Relaxed structures from a DFT study of Ru(acac)3 adsorbed on Al-terminated RuAl(100) precovered with 1.2 acac per nm²

They can include metastable forms and reference structures, such as a clean host or a free molecule. Learned potentials proposed many of the starting structures, and made any amorphous part.

A slab (Al72C25H35O10Ru55), relaxed in rev-vdW-DF2 with the first 72 atoms held:
197
Lattice="12.6974 0 0 0 12.6974 0 0 0 30" pbc="T T F"
Al 0 0 6
Al 4.233 0 6
Al 8.465 0 6
Al 2.116 2.116 6
Al 6.349 2.116 6
Al 10.581 2.116 6
Al 0 4.233 6
Al 4.233 4.233 6
Al 8.465 4.233 6
Al 2.116 6.349 6
Al 6.349 6.349 6
Al 10.581 6.349 6
Al 0 8.465 6
Al 4.233 8.465 6
Al 8.465 8.465 6
Al 2.116 10.581 6
Al 6.349 10.581 6
Al 10.581 10.581 6
Ru 2.116 0 7.496
Ru 6.349 0 7.496
Ru 10.581 0 7.496
Ru 0 2.116 7.496
Ru 4.233 2.116 7.496
Ru 8.465 2.116 7.496
Ru 2.116 4.233 7.496
Ru 6.349 4.233 7.496
Ru 10.581 4.233 7.496
Ru 0 6.349 7.496
Ru 4.233 6.349 7.496
Ru 8.465 6.349 7.496
Ru 2.116 8.465 7.496
Ru 6.349 8.465 7.496
Ru 10.581 8.465 7.496
Ru 0 10.581 7.496
Ru 4.233 10.581 7.496
Ru 8.465 10.581 7.496
Al 0 0 8.993
Al 4.233 0 8.993
Al 8.465 0 8.993
Al 2.116 2.116 8.993
Al 6.349 2.116 8.993
Al 10.581 2.116 8.993
Al 0 4.233 8.993
Al 4.233 4.233 8.993
Al 8.465 4.233 8.993
Al 2.116 6.349 8.993
Al 6.349 6.349 8.993
Al 10.581 6.349 8.993
Al 0 8.465 8.993
Al 4.233 8.465 8.993
Al 8.465 8.465 8.993
Al 2.116 10.581 8.993
Al 6.349 10.581 8.993
Al 10.581 10.581 8.993
Ru 2.116 0 10.489
Ru 6.349 0 10.489
Ru 10.581 0 10.489
Ru 0 2.116 10.489
Ru 4.233 2.116 10.489
Ru 8.465 2.116 10.489
Ru 2.116 4.233 10.489
Ru 6.349 4.233 10.489
Ru 10.581 4.233 10.489
Ru 0 6.349 10.489
Ru 4.233 6.349 10.489
Ru 8.465 6.349 10.489
Ru 2.116 8.465 10.489
Ru 6.349 8.465 10.489
Ru 10.581 8.465 10.489
Ru 0 10.581 10.489
Ru 4.233 10.581 10.489
Ru 8.465 10.581 10.489
Al 10.61 6.349 11.949
Al 8.463 8.498 11.95
Al 4.239 0.01 11.976
Al 2.128 2.12 11.974
Al 6.346 2.119 11.986
Al 10.579 2.099 11.967
Al 0.015 4.231 11.957
Al 4.234 4.231 11.983
Al 8.456 4.215 11.959
Al 2.123 6.339 11.97
Al 6.331 6.339 11.963
Al 4.222 8.464 11.959
Al 12.688 8.461 11.958
Al 2.111 10.583 11.958
Al 6.354 10.602 11.967
Al 10.572 10.574 11.975
Al 8.46 12.696 11.979
Al 12.694 12.695 11.955
Ru 8.486 6.377 13.399
Ru 2.137 0.017 13.515
Ru 0.025 2.111 13.517
Ru 8.451 2.139 13.544
Ru 2.149 4.209 13.545
Ru 6.347 4.245 13.527
Ru 10.575 4.251 13.495
Ru 12.681 6.346 13.527
Ru 10.538 8.439 13.53
Ru 2.11 8.463 13.517
Ru 6.354 8.461 13.468
Ru 4.223 10.605 13.535
Ru 12.66 10.565 13.518
Ru 6.323 0.03 13.551
Ru 4.236 2.125 13.553
Ru 4.261 6.335 13.553
Ru 8.488 10.55 13.566
Ru 10.579 12.65 13.559
Al 10.585 2.121 14.729
Al 0.006 4.23 14.746
Al 4.252 8.468 14.75
Al 0.031 12.684 14.737
Al 8.463 4.318 14.823
Al 2.121 6.331 14.758
Al 12.669 8.45 14.761
Al 2.08 10.593 14.75
Al 6.357 10.578 14.75
Al 8.443 12.695 14.766
Al 4.224 0.029 14.946
Al 2.14 2.11 14.949
Al 6.345 2.162 14.947
Al 6.424 6.366 14.888
Al 10.552 6.353 14.91
Al 8.405 8.415 14.928
Al 4.271 4.228 14.96
Al 10.565 10.477 14.98
O 10.164 6.227 16.709
O 8.087 7.99 16.704
O 4.101 0.049 16.768
O 2.017 2.141 16.774
O 6.415 2.266 16.765
O 4.321 4.305 16.782
O 10.708 9.996 16.823
C 7.214 6.847 16.871
H 11.176 12.688 16.899
C 9.209 5.249 17.012
H 10.626 3.62 17.149
C 7.875 5.593 17.161
H 5.491 8.055 17.384
H 7.223 4.805 17.559
C 9.783 4.05 17.718
C 11.43 10.688 17.716
C 6.081 7.223 17.811
Ru 9.857 8.086 17.837
H 3.714 10.289 17.813
C 3.473 12.403 17.841
C 1.766 1.573 17.903
H 9.023 3.268 17.867
C 11.102 12.139 17.856
C 6.024 2.137 17.983
C 4.247 3.927 18.008
H 5.405 6.372 17.967
H 12.426 2.171 18.1
H 6.71 0.137 18.219
H 10.044 12.213 18.165
H 2.328 4.819 18.298
C 2.401 0.42 18.397
H 1.877 8.019 18.45
C 12.409 10.12 18.499
C 3.947 11.133 18.49
C 5.025 2.913 18.59
H 5.043 11.144 18.598
H 11.734 12.623 18.609
C 0.658 2.212 18.695
H 10.171 4.375 18.699
O 11.643 7.878 18.712
C 6.755 1.089 18.775
H 6.473 7.561 18.788
C 12.582 8.736 18.797
H 7.823 1.356 18.852
H 0.871 3.279 18.853
C 3.272 4.701 18.854
O 9.255 9.661 18.934
H 3.66 5.718 19.033
H 0.375 10.812 19.023
O 9.239 6.748 19.173
C 1.208 8.235 19.305
H 2.03 0.049 19.354
H 3.479 10.947 19.465
H 4.83 2.704 19.643
H 0.49 1.728 19.666
H 6.346 0.953 19.784
H 3.082 4.225 19.825
H 1.07 7.308 19.876
H 1.713 8.988 19.928
C 8.71 9.551 20.091
H 7.5 11.322 20.113
C 8.746 7.055 20.319
H 7.666 5.233 20.662
C 8.302 10.864 20.712
H 9.152 11.563 20.707
C 8.474 8.351 20.783
C 8.415 5.858 21.175
H 9.314 5.237 21.314
H 7.945 10.74 21.742
H 8.029 8.433 21.774
H 8.025 6.149 22.158

A slab (Al72C25H35O10Ru55), relaxed in rev-vdW-DF2 with the first 72 atoms held:
197
Lattice="12.6974 0 0 0 12.6974 0 0 0 30" pbc="T T F"
Al 0 0 6
Al 4.233 0 6
Al 8.465 0 6
Al 2.116 2.116 6
Al 6.349 2.116 6
Al 10.581 2.116 6
Al 0 4.233 6
Al 4.233 4.233 6
Al 8.465 4.233 6
Al 2.116 6.349 6
Al 6.349 6.349 6
Al 10.581 6.349 6
Al 0 8.465 6
Al 4.233 8.465 6
Al 8.465 8.465 6
Al 2.116 10.581 6
Al 6.349 10.581 6
Al 10.581 10.581 6
Ru 2.116 0 7.496
Ru 6.349 0 7.496
Ru 10.581 0 7.496
Ru 0 2.116 7.496
Ru 4.233 2.116 7.496
Ru 8.465 2.116 7.496
Ru 2.116 4.233 7.496
Ru 6.349 4.233 7.496
Ru 10.581 4.233 7.496
Ru 0 6.349 7.496
Ru 4.233 6.349 7.496
Ru 8.465 6.349 7.496
Ru 2.116 8.465 7.496
Ru 6.349 8.465 7.496
Ru 10.581 8.465 7.496
Ru 0 10.581 7.496
Ru 4.233 10.581 7.496
Ru 8.465 10.581 7.496
Al 0 0 8.993
Al 4.233 0 8.993
Al 8.465 0 8.993
Al 2.116 2.116 8.993
Al 6.349 2.116 8.993
Al 10.581 2.116 8.993
Al 0 4.233 8.993
Al 4.233 4.233 8.993
Al 8.465 4.233 8.993
Al 2.116 6.349 8.993
Al 6.349 6.349 8.993
Al 10.581 6.349 8.993
Al 0 8.465 8.993
Al 4.233 8.465 8.993
Al 8.465 8.465 8.993
Al 2.116 10.581 8.993
Al 6.349 10.581 8.993
Al 10.581 10.581 8.993
Ru 2.116 0 10.489
Ru 6.349 0 10.489
Ru 10.581 0 10.489
Ru 0 2.116 10.489
Ru 4.233 2.116 10.489
Ru 8.465 2.116 10.489
Ru 2.116 4.233 10.489
Ru 6.349 4.233 10.489
Ru 10.581 4.233 10.489
Ru 0 6.349 10.489
Ru 4.233 6.349 10.489
Ru 8.465 6.349 10.489
Ru 2.116 8.465 10.489
Ru 6.349 8.465 10.489
Ru 10.581 8.465 10.489
Ru 0 10.581 10.489
Ru 4.233 10.581 10.489
Ru 8.465 10.581 10.489
Al 8.496 0.004 11.953
Al 2.104 2.113 11.97
Al 6.354 2.145 11.957
Al 10.575 2.108 11.976
Al 4.234 4.243 11.959
Al 8.459 4.219 11.96
Al 12.695 4.228 11.952
Al 10.584 6.344 11.954
Al 2.121 6.36 11.972
Al 6.337 6.353 11.969
Al 0.01 8.473 11.974
Al 4.231 8.464 11.982
Al 8.463 8.454 11.955
Al 2.117 10.579 11.985
Al 6.337 10.564 11.962
Al 10.603 10.59 11.965
Al 4.214 12.693 11.959
Al 12.696 12.692 11.98
Ru 6.373 0.02 13.4
Ru 4.257 2.109 13.513
Ru 6.35 4.215 13.532
Ru 10.564 4.198 13.51
Ru 2.116 4.255 13.512
Ru 8.461 6.342 13.511
Ru 0.018 6.369 13.513
Ru 4.205 6.377 13.545
Ru 2.123 8.467 13.548
Ru 6.334 8.49 13.546
Ru 10.604 8.463 13.525
Ru 4.241 10.577 13.519
Ru 8.456 10.584 13.459
Ru 2.138 12.683 13.544
Ru 10.552 0.025 13.563
Ru 8.452 2.076 13.555
Ru 12.652 2.111 13.564
Ru 0.03 10.558 13.552
Al 2.116 2.121 14.739
Al 12.69 4.258 14.721
Al 10.593 6.325 14.732
Al 8.467 8.486 14.746
Al 10.574 10.592 14.746
Al 4.232 4.24 14.75
Al 8.457 4.211 14.772
Al 6.33 6.354 14.757
Al 4.316 12.687 14.816
Al 12.696 12.675 14.776
Al 6.369 2.087 14.925
Al 0.026 8.458 14.944
Al 2.162 10.573 14.949
Al 6.353 10.642 14.893
Al 8.412 12.63 14.918
Al 10.499 2.111 15
Al 2.103 6.371 14.952
Al 4.226 8.498 14.951
O 7.957 12.24 16.658
O 6.311 1.728 16.753
O 2.095 6.255 16.773
O 0.034 8.39 16.759
O 4.3 8.522 16.767
O 2.286 10.641 16.761
C 6.778 11.416 16.844
O 10.207 2.094 16.874
H 12.51 3.864 16.965
C 5.31 0.816 17.079
H 3.711 2.27 17.13
C 5.559 12.159 17.157
H 10.906 4.588 17.273
H 7.893 9.653 17.448
H 4.743 11.55 17.566
C 4.117 1.445 17.74
C 11.647 3.879 17.671
Ru 8.183 1.253 17.831
C 11.04 2.526 17.827
H 3.317 0.709 17.915
C 1.581 6.082 17.942
C 12.459 7.845 17.895
C 7.114 10.325 17.852
H 10.345 8.087 17.976
C 3.944 8.463 18
C 2.196 10.281 17.993
H 6.226 9.722 18.08
H 1.969 3.999 18.2
H 4.783 6.52 18.279
H 0.228 11.046 18.288
C 0.499 6.804 18.477
H 12.033 4.251 18.626
C 11.228 8.369 18.581
C 2.966 9.275 18.595
H 11.24 9.47 18.605
H 4.428 1.882 18.707
O 8.318 3.083 18.654
C 2.176 4.946 18.731
H 3.272 5.038 18.772
C 4.708 7.469 18.834
H 7.496 10.773 18.785
C 1.202 11.061 18.806
H 1.508 12.12 18.854
O 9.482 0.352 19.03
C 11.351 1.799 18.955
H 5.741 7.827 18.984
O 6.902 0.561 19.184
H 7.484 5.538 19.178
C 10.65 0.665 19.429
H 0.176 6.498 19.473
H 12.149 2.191 19.589
H 11.102 7.975 19.598
C 7.632 3.456 19.672
H 2.78 9.101 19.655
H 1.777 4.878 19.752
H 4.251 7.298 19.817
H 1.087 10.673 19.826
C 7.789 4.913 20.033
C 6.521 1.261 20.198
H 8.849 5.138 20.233
C 6.797 2.617 20.435
H 11.056 11.47 20.359
C 11.186 12.54 20.572
H 4.863 12.664 20.634
H 12.247 0.048 20.763
H 7.192 5.192 20.91
C 5.675 0.48 21.173
H 6.331 3.059 21.316
H 10.611 0.063 21.487
H 6.287 12.395 21.651
H 5.248 1.121 21.954
